Relaxed structures from a DFT study of Hf(NMe2)4 adsorbed on bare GaAs(110)

They can include metastable forms and reference structures, such as a clean host or a free molecule. Learned potentials proposed many of the starting structures, and made any amorphous part.

A slab (As30C8Ga30H24HfN4), relaxed in r2SCAN+rVV10 with the first 24 atoms held:
97
Lattice="11.9803 0 0 0 11.2952 0 0 0 32" pbc="T T F"
As 1.997 1.584 5
As 5.99 1.583 5.001
As 9.984 1.584 5
As 1.997 7.231 5
As 5.99 7.231 5
As 9.984 7.231 5
Ga 0 0.397 5.671
Ga 3.993 0.396 5.671
Ga 7.987 0.396 5.671
Ga 0 6.044 5.671
Ga 3.993 6.044 5.671
Ga 7.987 6.044 5.671
Ga 1.996 2.787 7.159
Ga 5.99 2.787 7.159
Ga 9.984 2.787 7.159
As 0 4.211 7.239
As 3.993 4.21 7.239
As 7.987 4.21 7.239
Ga 1.997 8.434 7.158
Ga 5.99 8.434 7.159
Ga 9.984 8.434 7.158
As 0 9.858 7.238
As 3.994 9.858 7.238
As 7.987 9.858 7.238
As 2.003 1.38 9.198
As 5.992 1.375 9.206
As 9.982 1.369 9.19
Ga 3.993 5.688 9.204
Ga 7.984 5.683 9.205
Ga 11.97 5.698 9.197
As 1.996 7.115 9.239
As 9.971 7.124 9.247
Ga 0.004 11.253 9.249
As 5.99 7.122 9.256
Ga 3.997 11.24 9.283
Ga 7.986 11.23 9.307
As 3.974 4.19 11.131
As 8.007 4.151 11.112
As 11.975 4.186 11.099
Ga 1.982 2.783 11.194
Ga 5.976 2.809 11.177
Ga 9.998 2.751 11.192
Ga 2.023 8.451 11.334
As -0.001 9.862 11.293
Ga 6.003 8.449 11.371
Ga 9.955 8.453 11.357
As 3.999 9.909 11.358
As 7.981 9.921 11.415
Ga 0.022 5.933 12.716
Ga 3.992 5.946 12.748
Ga 8.06 5.902 12.716
Ga 11.962 0.474 12.791
Ga 3.886 0.349 13.139
Ga 7.992 0.364 13.223
As 5.947 1.71 13.325
As 10.012 1.731 13.393
As 1.924 1.752 13.386
As 6.052 7.006 13.414
As 1.991 7.116 13.438
As 10.026 7.088 13.438
H 3.92 8.879 14.105
H 5.521 9.409 14.553
H 7.832 8.921 14.69
H 9.441 9.636 14.84
C 4.467 9.425 14.877
N 3.989 10.8 15.022
N 7.848 10.977 15.204
C 8.431 9.631 15.264
H 1.958 10.259 15.316
H 3.848 2.387 15.655
Hf 5.827 0.334 15.832
H 4.384 8.866 15.812
C 2.755 10.822 15.817
H 9.692 0.519 15.88
H 4.841 3.82 15.869
H 2.409 0.55 15.962
H 8.312 1.595 16.017
C 8.623 0.55 16.113
H 8.508 9.275 16.295
C 4.49 2.908 16.374
H 6.448 8.67 16.699
N 5.604 2.078 16.799
H 2.942 10.363 16.795
H 8.486 0.218 17.151
H 3.863 3.199 17.228
H 6.942 3.632 17.303
N 5.801 10.505 17.548
C 6.169 9.102 17.659
C 6.451 2.756 17.751
H 7.224 2.086 18.13
H 5.335 8.507 18.059
H 7.016 8.967 18.348
H 5.869 3.112 18.613
H 5.052 0.718 18.811
C 5.378 10.976 18.858
H 4.543 10.37 19.239
H 6.191 10.894 19.595

A slab (As30C8Ga30H24HfN4), relaxed in r2SCAN+rVV10 with the first 24 atoms held:
97
Lattice="11.9803 0 0 0 11.2952 0 0 0 32" pbc="T T F"
As 1.997 1.584 5
As 5.99 1.583 5.001
As 9.984 1.584 5
As 1.997 7.231 5
As 5.99 7.231 5
As 9.984 7.231 5
Ga 0 0.397 5.671
Ga 3.993 0.396 5.671
Ga 7.987 0.396 5.671
Ga 0 6.044 5.671
Ga 3.993 6.044 5.671
Ga 7.987 6.044 5.671
Ga 1.996 2.787 7.159
Ga 5.99 2.787 7.159
Ga 9.984 2.787 7.159
As 0 4.211 7.239
As 3.993 4.21 7.239
As 7.987 4.21 7.239
Ga 1.997 8.434 7.158
Ga 5.99 8.434 7.159
Ga 9.984 8.434 7.158
As 0 9.858 7.238
As 3.994 9.858 7.238
As 7.987 9.858 7.238
As 1.998 1.37 9.192
As 5.987 1.376 9.201
As 9.979 1.384 9.202
Ga 0.01 5.694 9.199
Ga 3.995 5.681 9.207
Ga 7.989 5.692 9.2
As 2.007 7.123 9.246
As 9.987 7.115 9.237
Ga 11.976 11.254 9.249
As 5.989 7.121 9.254
Ga 3.993 11.23 9.307
Ga 7.984 11.243 9.282
As 0.01 4.192 11.11
As 3.972 4.152 11.117
As 8.009 4.195 11.125
Ga 1.982 2.748 11.199
Ga 6.008 2.815 11.166
Ga 10.001 2.79 11.199
Ga 9.958 8.451 11.332
As 11.978 9.866 11.295
Ga 5.974 8.447 11.369
Ga 2.021 8.455 11.353
As 3.996 9.914 11.411
As 7.981 9.905 11.353
Ga 3.917 5.908 12.717
Ga 7.988 5.945 12.745
Ga 11.966 5.946 12.726
Ga 0.011 0.479 12.797
Ga 8.102 0.341 13.133
Ga 3.992 0.352 13.217
As 6.032 1.687 13.29
As 1.969 1.721 13.397
As 10.045 1.76 13.394
As 5.929 7.004 13.413
As 1.961 7.11 13.446
As 9.987 7.119 13.439
H 7.981 8.865 14.062
H 6.424 9.45 14.586
H 4.287 8.96 14.786
C 7.487 9.412 14.868
H 2.668 9.611 15.047
N 8.038 10.76 15.025
H 10.025 10.042 15.161
N 4.223 11.041 15.201
C 3.711 9.674 15.378
H 6.675 4.163 15.697
C 9.331 10.683 15.716
Hf 6.261 0.401 15.833
H 9.773 0.378 15.807
H 5.082 3.432 15.846
H 7.589 8.821 15.781
H 2.392 0.591 15.906
H 3.766 1.675 15.98
C 3.466 0.63 16.11
C 6.049 3.527 16.34
H 3.747 9.37 16.429
N 6.662 2.235 16.542
H 8.667 2.922 16.535
H 9.19 10.254 16.715
H 5.87 8.754 16.936
H 3.635 0.332 17.153
C 7.969 2.358 17.168
H 5.904 4.052 17.295
H 8.407 1.372 17.359
N 6.199 10.73 17.642
C 6.021 9.303 17.865
H 7.9 2.868 18.14
H 6.892 8.866 18.377
H 5.147 9.113 18.505
H 6.336 1.176 18.82
C 6.261 0.098 18.936
H 7.119 11.041 19.527
H 5.359 11.177 19.527

A slab (As30C8Ga30H24HfN4), relaxed in r2SCAN+rVV10 with the first 24 atoms held:
97
Lattice="11.9803 0 0 0 11.2952 0 0 0 32" pbc="T T F"
As 1.997 1.584 5
As 5.99 1.583 5.001
As 9.984 1.584 5
As 1.997 7.231 5
As 5.99 7.231 5
As 9.984 7.231 5
Ga 0 0.397 5.671
Ga 3.993 0.396 5.671
Ga 7.987 0.396 5.671
Ga 0 6.044 5.671
Ga 3.993 6.044 5.671
Ga 7.987 6.044 5.671
Ga 1.996 2.787 7.159
Ga 5.99 2.787 7.159
Ga 9.984 2.787 7.159
As 0 4.211 7.239
As 3.993 4.21 7.239
As 7.987 4.21 7.239
Ga 1.997 8.434 7.158
Ga 5.99 8.434 7.159
Ga 9.984 8.434 7.158
As 0 9.858 7.238
As 3.994 9.858 7.238
As 7.987 9.858 7.238
As 2.002 1.41 9.223
As 5.981 1.404 9.207
As 9.989 1.416 9.22
Ga 0.004 5.657 9.226
Ga 3.992 5.653 9.222
Ga 7.987 5.664 9.217
As 2.003 7.093 9.227
As 5.983 7.094 9.234
As 9.988 7.089 9.23
Ga 0.003 11.281 9.238
Ga 7.987 11.283 9.237
Ga 3.993 11.258 9.296
As 0.015 4.203 11.198
As 3.983 4.185 11.188
As 7.98 4.166 11.154
As 0.008 9.862 11.249
As 7.981 9.853 11.243
Ga 1.999 2.755 11.284
Ga 5.974 2.757 11.251
Ga 9.995 2.788 11.267
Ga 9.984 8.442 11.302
Ga 2.035 8.477 11.275
Ga 5.957 8.457 11.303
As 3.999 9.932 11.383
Ga 3.991 6.006 12.748
Ga 8.001 5.962 12.72
Ga 0.021 0.414 12.809
Ga 7.99 0.426 12.772
Ga 11.973 6.031 12.758
Ga 3.977 0.252 13.306
As 6.029 1.647 13.402
As 9.988 1.602 13.432
As 6.017 7.138 13.395
As 2.003 7.224 13.401
As 9.954 7.173 13.433
As 1.965 1.654 13.454
H 11.007 9.817 14.817
H 5.373 9.239 14.918
H 0.011 8.428 15.255
H 6.184 10.755 15.331
N 4.051 10.855 15.309
C 11.598 9.375 15.632
C 5.313 10.126 15.551
H 4.801 1.53 15.689
H 11.44 0.656 15.769
H 3.695 5.909 15.763
N 0.691 10.259 16.046
C 4.085 0.816 16.108
H 3.104 1.296 16.101
H 4.819 7.223 16.12
H 1.241 6.223 16.405
Hf 2.575 9.599 16.388
C 0.162 0.239 16.501
C 3.927 6.71 16.483
H 10.896 9.154 16.451
H 0.954 0.981 16.621
N 2.822 7.619 16.637
H 5.397 9.825 16.608
H 4.38 0.598 17.136
C 1.635 6.949 17.133
H 0.834 7.666 17.348
H 4.174 6.22 17.438
H 11.606 0.143 17.456
H 1.848 6.415 18.069
H 2.095 0.742 18.309
N 2.99 10.121 18.31
H 3.979 8.322 18.784
C 2.597 0.049 18.983
C 3.676 9.255 19.256
H 3.47 0.57 19.405
H 4.574 9.747 19.658
H 1.912 11.135 19.816
H 3.032 9.014 20.114

The free adsorbate (C8H24HfN4), relaxed in r2SCAN+rVV10:
37
C8H24HfN4
Hf -0.007 0.023 -0.01
C 0.661 2.722 1.008
N -0.335 2.013 0.229
C -1.368 2.89 -0.27
H 1.154 3.513 0.422
H 0.227 3.196 1.901
H 1.448 2.038 1.35
H -1.907 3.391 0.547
H -2.094 2.325 -0.857
H -0.954 3.679 -0.916
C 2.756 -1.379 -0.369
N 1.88 -0.28 -0.711
C 2.532 0.675 -1.583
H 3.077 -1.935 -1.263
H 3.668 -1.031 0.14
H 2.253 -2.082 0.299
H 3.441 1.093 -1.125
H 1.862 1.509 -1.813
H 2.832 0.216 -2.537
C -0.318 -0.424 3.094
N -0.257 -0.967 1.757
C -0.451 -2.402 1.749
H -0.182 0.66 3.078
H 0.461 -0.851 3.744
H -1.287 -0.63 3.575
H -0.436 -2.791 0.725
H 0.336 -2.925 2.314
H -1.416 -2.688 2.194
C -2.699 -0.826 -0.944
N -1.317 -0.725 -1.37
C -1.118 -1.252 -2.7
H -3.054 -1.868 -0.943
H -2.821 -0.44 0.076
H -3.372 -0.25 -1.596
H -1.718 -0.71 -3.445
H -1.406 -2.313 -2.765
H -0.068 -1.171 -2.987
